Relaxed surfaces of Ta3Ti17C16Au11Pt (P-3m1)

Miller indices refer to the conventional cell with roughly a = 6.2 Å, c = 18.6 Å. A slab's termination, or an adsorbate's site, needn't be the most stable one. Unless it was free, the lattice is the bulk crystal's, which may come from another functional.

A (0001) slab (11 Au, 16 C, 1 Pt, 3 Ta and 17 Ti atoms), relaxed in r2SCAN with the first 24 atoms held:
48
Lattice="6.1925 0 0 -3.0963 5.3629 0 0 0 31.1557" pbc="T T F"
Au -1.532 2.691 6.199
Au 1.532 2.691 6.199
Au 0 5.344 6.199
Pt 0 0 6.285
Au 1.53 0.883 8.467
Au 4.663 0.883 8.467
Au 0 3.575 8.495
Au 3.096 3.597 8.467
Ti 0 1.775 10.563
Ti 3.096 1.788 10.559
Ti -1.559 4.476 10.563
Ti 1.559 4.476 10.563
C 0 0 11.639
C 3.096 0.006 11.636
C 1.554 2.678 11.636
C 4.639 2.678 11.636
Ti 1.56 0.9 12.987
Ti 4.633 0.9 12.987
Ta 0 3.575 12.992
Ti 3.096 3.562 12.987
C 0 1.787 14.192
C 3.096 1.788 14.187
C -1.549 4.47 14.192
C 1.549 4.47 14.192
Ta 0 0 15.457
Ti 3.096 0 15.456
Ti -1.548 2.681 15.456
Ti 1.548 2.681 15.456
C 1.548 0.894 16.71
C 4.645 0.894 16.71
C 0 3.575 16.716
C 3.096 3.576 16.71
Ti 0 1.801 17.919
Ta 3.096 1.788 17.919
Ti -1.536 4.462 17.919
Ti 1.536 4.462 17.919
C 0 0 19.276
C -1.544 2.684 19.276
C 1.544 2.684 19.276
C 0 5.359 19.276
Ti 1.536 0.887 20.331
Ti 4.656 0.887 20.331
Ti 0 3.575 20.326
Ti 3.096 3.589 20.331
Au 0 1.789 22.43
Au 3.096 1.788 22.415
Au -1.547 4.468 22.43
Au 1.547 4.468 22.43

A (0001) slab with H added as an adsorbate (11 Au, 16 C, 1 H, 1 Pt, 3 Ta and 17 Ti atoms), relaxed in r2SCAN with the first 24 atoms held:
49
Lattice="6.1925 0 0 -3.0963 5.3629 0 0 0 31.1557" pbc="T T F"
Au 0 1.788 6.23
Au 3.096 1.788 6.244
Au -1.548 4.469 6.23
Au 1.548 4.469 6.23
Ti 1.537 0.887 8.329
Ti 4.656 0.887 8.329
Ti 0 3.575 8.334
Ti 3.096 3.589 8.329
C 0 0 9.383
C -1.544 2.684 9.383
C 1.544 2.684 9.383
C 0 5.358 9.383
Ti 0 1.801 10.741
Ta 3.096 1.788 10.746
Ti -1.537 4.462 10.741
Ti 1.537 4.462 10.741
C 1.547 0.893 11.946
C 4.645 0.893 11.946
C 0 3.575 11.94
C 3.096 3.576 11.946
Ta 0 0 13.205
Ti 3.096 0 13.205
Ti -1.548 2.681 13.205
Ti 1.548 2.681 13.205
C 0 1.786 14.464
C 3.096 1.788 14.471
C -1.549 4.469 14.464
C 1.549 4.47 14.464
Ti 1.56 0.9 15.67
Ti 4.632 0.9 15.673
Ta 0 3.575 15.666
Ti 3.096 3.561 15.673
C 0.001 0 17.017
C 3.096 0.004 17.019
C 1.551 2.679 17.019
C 4.639 2.678 17.019
Ti 0 1.775 18.095
Ti 3.095 1.787 18.102
Ti -1.559 4.476 18.095
Ti 1.559 4.475 18.101
Au 1.532 0.885 20.16
Au 4.663 0.88 20.215
Au 0.001 3.576 20.178
Au 3.094 3.598 20.215
Pt 0.066 0.038 22.436
Au 2.95 0.031 22.504
Au 1.502 2.539 22.504
Au -1.505 2.706 22.466
H 1.759 4.591 22.845

A (0001) slab with H added as an adsorbate (11 Au, 16 C, 1 H, 1 Pt, 3 Ta and 17 Ti atoms), relaxed in r2SCAN with the first 24 atoms held:
49
Lattice="6.1925 0 0 -3.0963 5.3629 0 0 0 31.1557" pbc="T T F"
Au 0 1.788 6.23
Au 3.096 1.788 6.244
Au -1.548 4.469 6.23
Au 1.548 4.469 6.23
Ti 1.537 0.887 8.329
Ti 4.656 0.887 8.329
Ti 0 3.575 8.334
Ti 3.096 3.589 8.329
C 0 0 9.383
C -1.544 2.684 9.383
C 1.544 2.684 9.383
C 0 5.358 9.383
Ti 0 1.801 10.741
Ta 3.096 1.788 10.746
Ti -1.537 4.462 10.741
Ti 1.537 4.462 10.741
C 1.547 0.893 11.946
C 4.645 0.893 11.946
C 0 3.575 11.94
C 3.096 3.576 11.946
Ta 0 0 13.205
Ti 3.096 0 13.205
Ti -1.548 2.681 13.205
Ti 1.548 2.681 13.205
C 0 1.786 14.464
C 3.096 1.788 14.469
C -1.55 4.47 14.464
C 1.55 4.47 14.464
Ti 1.557 0.899 15.67
Ti 4.636 0.899 15.67
Ta 0 3.575 15.671
Ti 3.096 3.565 15.67
C 0 0 17.026
C 3.096 0.004 17.017
C 1.552 2.679 17.017
C 4.641 2.679 17.017
Ti 0 1.772 18.104
Ti 3.096 1.788 18.064
Ti -1.561 4.477 18.104
Ti 1.561 4.477 18.104
Au 1.572 0.907 20.214
Au 4.621 0.907 20.214
Au 3.096 3.548 20.214
Au 0 3.575 20.175
Pt 0 0 22.374
Au -1.525 2.695 22.491
Au 1.525 2.695 22.491
Au 0 5.337 22.491
H 0 0 23.91

A (0001) slab with OH added as an adsorbate (11 Au, 16 C, 1 H, 1 O, 1 Pt, 3 Ta and 17 Ti atoms), relaxed in r2SCAN with the first 24 atoms held:
50
Lattice="6.1925 0 0 -3.0963 5.3629 0 0 0 31.1557" pbc="T T F"
Au -1.532 2.691 6.199
Au 1.532 2.691 6.199
Au 0 5.344 6.199
Pt 0 0 6.285
Au 1.53 0.883 8.467
Au 4.663 0.883 8.467
Au 0 3.575 8.495
Au 3.096 3.597 8.467
Ti 0 1.775 10.563
Ti 3.096 1.788 10.559
Ti -1.559 4.476 10.563
Ti 1.559 4.476 10.563
C 0 0 11.639
C 3.096 0.006 11.636
C 1.554 2.678 11.636
C 4.639 2.678 11.636
Ti 1.56 0.9 12.987
Ti 4.633 0.9 12.987
Ta 0 3.575 12.992
Ti 3.096 3.562 12.987
C 0 1.787 14.192
C 3.096 1.788 14.187
C -1.549 4.47 14.192
C 1.549 4.47 14.192
Ti -1.549 2.682 15.452
Ti 1.549 2.682 15.452
Ta -3.096 5.362 15.452
Ti 0 5.362 15.454
C 1.548 0.893 16.708
C 4.645 0.893 16.708
C 0 3.575 16.713
C 3.096 3.576 16.71
Ti 0 1.801 17.907
Ta 3.096 1.791 17.91
Ti -1.541 4.46 17.914
Ti 1.541 4.46 17.914
C 0 0.002 19.267
C -1.54 2.681 19.265
C 1.54 2.681 19.266
C 0 5.357 19.265
Ti 1.535 0.887 20.32
Ti 4.658 0.887 20.32
Ti 0 3.574 20.311
Ti 3.097 3.587 20.372
Au -0.001 1.789 22.384
Au 3.096 1.786 22.4
Au -1.55 4.471 22.411
Au 1.553 4.468 22.41
O -0.009 5.358 24.011
H -0.022 5.359 24.976

A (0001) slab with OH added as an adsorbate (11 Au, 16 C, 1 H, 1 O, 1 Pt, 3 Ta and 17 Ti atoms), relaxed in r2SCAN with the first 24 atoms held:
50
Lattice="6.1925 0 0 -3.0963 5.3629 0 0 0 31.1557" pbc="T T F"
Au -1.532 2.691 6.199
Au 1.532 2.691 6.199
Au 0 5.344 6.199
Pt 0 0 6.285
Au 1.53 0.883 8.467
Au 4.663 0.883 8.467
Au 0 3.575 8.495
Au 3.096 3.597 8.467
Ti 0 1.775 10.563
Ti 3.096 1.788 10.559
Ti -1.559 4.476 10.563
Ti 1.559 4.476 10.563
C 0 0 11.639
C 3.096 0.006 11.636
C 1.554 2.678 11.636
C 4.639 2.678 11.636
Ti 1.56 0.9 12.987
Ti 4.633 0.9 12.987
Ta 0 3.575 12.992
Ti 3.096 3.562 12.987
C 0 1.787 14.192
C 3.096 1.788 14.187
C -1.549 4.47 14.192
C 1.549 4.47 14.192
Ti 3.096 0 15.453
Ti 1.549 2.681 15.453
Ti 4.644 2.681 15.453
Ta -3.096 5.362 15.451
C 1.548 0.894 16.709
C 4.645 0.894 16.709
C 0 3.575 16.711
C 3.096 3.576 16.709
Ti 0 1.8 17.909
Ta 3.096 1.792 17.915
Ti -1.539 4.461 17.91
Ti 1.539 4.461 17.91
C 0 0.006 19.256
C -1.542 2.682 19.268
C 1.542 2.682 19.268
C 0 5.355 19.265
Ti 1.532 0.875 20.326
Ti 4.66 0.875 20.326
Ti 0 3.571 20.305
Ti 3.096 3.622 20.359
Au 0 1.743 22.382
Au 3.096 1.823 22.367
Au -1.496 4.456 22.435
Au 1.496 4.456 22.435
O 0 4.364 24.18
H 0 5.108 24.791

A (0001) slab with OH added as an adsorbate (11 Au, 16 C, 1 H, 1 O, 1 Pt, 3 Ta and 17 Ti atoms), relaxed in r2SCAN with the first 24 atoms held:
50
Lattice="6.1925 0 0 -3.0963 5.3629 0 0 0 31.1557" pbc="T T F"
Au -1.532 2.691 6.199
Au 1.532 2.691 6.199
Au 0 5.344 6.199
Pt 0 0 6.285
Au 1.53 0.883 8.467
Au 4.663 0.883 8.467
Au 0 3.575 8.495
Au 3.096 3.597 8.467
Ti 0 1.775 10.563
Ti 3.096 1.788 10.559
Ti -1.559 4.476 10.563
Ti 1.559 4.476 10.563
C 0 0 11.639
C 3.096 0.006 11.636
C 1.554 2.678 11.636
C 4.639 2.678 11.636
Ti 1.56 0.9 12.987
Ti 4.633 0.9 12.987
Ta 0 3.575 12.992
Ti 3.096 3.562 12.987
C 0 1.787 14.192
C 3.096 1.788 14.187
C -1.549 4.47 14.192
C 1.549 4.47 14.192
Ta 0 0 15.45
Ti 3.096 0.001 15.454
Ti 1.549 2.681 15.454
Ti 4.644 2.681 15.454
C 1.548 0.894 16.709
C 4.645 0.894 16.709
C 0 3.575 16.71
C 3.096 3.576 16.709
Ti 0 1.799 17.909
Ta 3.096 1.788 17.92
Ti -1.539 4.463 17.909
Ti 1.539 4.463 17.909
C 0 0.001 19.256
C -1.542 2.684 19.268
C 1.542 2.684 19.268
C 0 5.356 19.268
Ti 1.519 0.875 20.34
Ti 4.673 0.875 20.34
Ti 0 3.575 20.294
Ti 3.096 3.613 20.344
Au 0 1.804 22.414
Au 3.096 1.791 22.367
Au -1.524 4.454 22.417
Au 1.524 4.454 22.417
O 0 3.651 24.077
H 0 3.75 25.036

A (0001) slab with OH added as an adsorbate (11 Au, 16 C, 1 H, 1 O, 1 Pt, 3 Ta and 17 Ti atoms), relaxed in r2SCAN with the first 24 atoms held:
50
Lattice="6.1925 0 0 -3.0963 5.3629 0 0 0 31.1557" pbc="T T F"
Au -1.532 2.691 6.199
Au 1.532 2.691 6.199
Au 0 5.344 6.199
Pt 0 0 6.285
Au 1.53 0.883 8.467
Au 4.663 0.883 8.467
Au 0 3.575 8.495
Au 3.096 3.597 8.467
Ti 0 1.775 10.563
Ti 3.096 1.788 10.559
Ti -1.559 4.476 10.563
Ti 1.559 4.476 10.563
C 0 0 11.639
C 3.096 0.006 11.636
C 1.554 2.678 11.636
C 4.639 2.678 11.636
Ti 1.56 0.9 12.987
Ti 4.633 0.9 12.987
Ta 0 3.575 12.992
Ti 3.096 3.562 12.987
C 0 1.787 14.192
C 3.096 1.788 14.187
C -1.549 4.47 14.192
C 1.549 4.47 14.192
Ta 0 0 15.454
Ti -1.547 2.682 15.452
Ti 1.547 2.682 15.452
Ti 0 5.362 15.452
C 1.548 0.893 16.708
C 4.646 0.893 16.708
C 0.001 3.575 16.716
C 3.097 3.576 16.708
Ti 0.001 1.805 17.915
Ta 3.097 1.787 17.903
Ti -1.532 4.46 17.915
Ti 1.533 4.46 17.915
C 0.001 0 19.266
C 3.097 0 19.267
C -1.547 2.682 19.267
C 1.549 2.682 19.267
Ti 1.538 0.888 20.319
Ti 4.656 0.888 20.319
Ti 3.097 3.587 20.319
Ti 0.001 3.575 20.365
Au 0.002 1.792 22.411
Au 3.097 1.788 22.373
Au -1.543 4.467 22.411
Au 1.546 4.468 22.414
O 0.011 0.003 24.014
H 0.023 0.007 24.979
